Relaxed structures: ScMoB2

In ScMoB2, every Mo atom was replaced by Nb, Ta or W. Each began in the structure of ScMoB2, and the atoms and the lattice relaxed within its symmetry.

ScMoB2 (Amm2), relaxed in LDA (VASP):
{"group": "Amm2", "cell": {"a": 3.074, "b": 3.219, "c": 8.858}, "sites": [["B", "2a", 0, 0, 0.2879], ["B", "2b", 0.5, 0, 0.3938], ["Mo", "2b", 0.5, 0, 0.7106], ["Sc", "2a", 0, 0, 0.001]]}

ScMoB2 (Amm2), relaxed in N12 (VASP):
{"group": "Amm2", "cell": {"a": 3.101, "b": 3.254, "c": 8.858}, "sites": [["B", "2a", 0, 0, 0.2872], ["B", "2b", 0.5, 0, 0.3967], ["Mo", "2b", 0.5, 0, 0.7099], ["Sc", "2a", 0, 0, 0.9995]]}

ScMoB2 (Amm2), relaxed in r2SCAN+D3(BJ) (our DFT code):
{"group": "Amm2", "cell": {"a": 3.095, "b": 3.244, "c": 8.957}, "sites": [["B", "2a", 0, 0, 0.2878], ["B", "2b", 0.5, 0, 0.3931], ["Mo", "2b", 0.5, 0, 0.7113], ["Sc", "2a", 0, 0, 0.0012]]}

ScNbB2 (Amm2), relaxed in PBEsol (our DFT code):
{"group": "Amm2", "cell": {"a": 3.13, "b": 3.383, "c": 9.028}, "sites": [["B", "2a", 0, 0, 0.2891], ["B", "2b", 0.5, 0, 0.3955], ["Nb", "2b", 0.5, 0, 0.7112], ["Sc", "2a", 0, 0, 0.9975]]}

ScNbB2 (Amm2), relaxed in LDA (VASP):
{"group": "Amm2", "cell": {"a": 3.112, "b": 3.369, "c": 8.976}, "sites": [["B", "2a", 0, 0, 0.2903], ["B", "2b", 0.5, 0, 0.3955], ["Nb", "2b", 0.5, 0, 0.71], ["Sc", "2a", 0, 0, 0.9975]]}

ScNbB2 (Amm2), relaxed in N12 (VASP):
{"group": "Amm2", "cell": {"a": 3.132, "b": 3.391, "c": 8.965}, "sites": [["B", "2a", 0, 0, 0.2885], ["B", "2b", 0.5, 0, 0.3985], ["Nb", "2b", 0.5, 0, 0.7102], ["Sc", "2a", 0, 0, 0.9961]]}

ScNbB2 (Amm2), relaxed in r2SCAN+D3(BJ) (our DFT code):
{"group": "Amm2", "cell": {"a": 3.137, "b": 3.396, "c": 9.061}, "sites": [["B", "2a", 0, 0, 0.2888], ["B", "2b", 0.5, 0, 0.3949], ["Nb", "2b", 0.5, 0, 0.7117], ["Sc", "2a", 0, 0, 0.9978]]}

ScTaB2 (Amm2), relaxed in PBEsol (our DFT code):
{"group": "Amm2", "cell": {"a": 3.126, "b": 3.381, "c": 8.967}, "sites": [["B", "2a", 0, 0, 0.2874], ["B", "2b", 0.5, 0, 0.3976], ["Sc", "2a", 0, 0, 0.9971], ["Ta", "2b", 0.5, 0, 0.7112]]}

ScTaB2 (Amm2), relaxed in LDA (VASP):
{"group": "Amm2", "cell": {"a": 3.106, "b": 3.363, "c": 8.909}, "sites": [["B", "2a", 0, 0, 0.2881], ["B", "2b", 0.5, 0, 0.3974], ["Sc", "2a", 0, 0, 0.9972], ["Ta", "2b", 0.5, 0, 0.7106]]}

ScTaB2 (Amm2), relaxed in r2SCAN+D3(BJ) (our DFT code):
{"group": "Amm2", "cell": {"a": 3.128, "b": 3.386, "c": 9.007}, "sites": [["B", "2a", 0, 0, 0.2874], ["B", "2b", 0.5, 0, 0.3967], ["Sc", "2a", 0, 0, 0.9976], ["Ta", "2b", 0.5, 0, 0.7117]]}

ScWB2 (Amm2), relaxed in LDA (VASP):
{"group": "Amm2", "cell": {"a": 3.068, "b": 3.229, "c": 8.821}, "sites": [["B", "2a", 0, 0, 0.2875], ["B", "2b", 0.5, 0, 0.396], ["Sc", "2a", 0, 0, 0.0001], ["W", "2b", 0.5, 0, 0.7097]]}

ScWB2 (Amm2), relaxed in N12 (VASP):
{"group": "Amm2", "cell": {"a": 3.094, "b": 3.263, "c": 8.825}, "sites": [["B", "2a", 0, 0, 0.2867], ["B", "2b", 0.5, 0, 0.399], ["Sc", "2a", 0, 0, 0.9987], ["W", "2b", 0.5, 0, 0.7088]]}

ScWB2 (Amm2), relaxed in r2SCAN+D3(BJ) (our DFT code):
{"group": "Amm2", "cell": {"a": 3.086, "b": 3.248, "c": 8.927}, "sites": [["B", "2a", 0, 0, 0.2873], ["B", "2b", 0.5, 0, 0.3948], ["Sc", "2a", 0, 0, 0.0005], ["W", "2b", 0.5, 0, 0.7107]]}
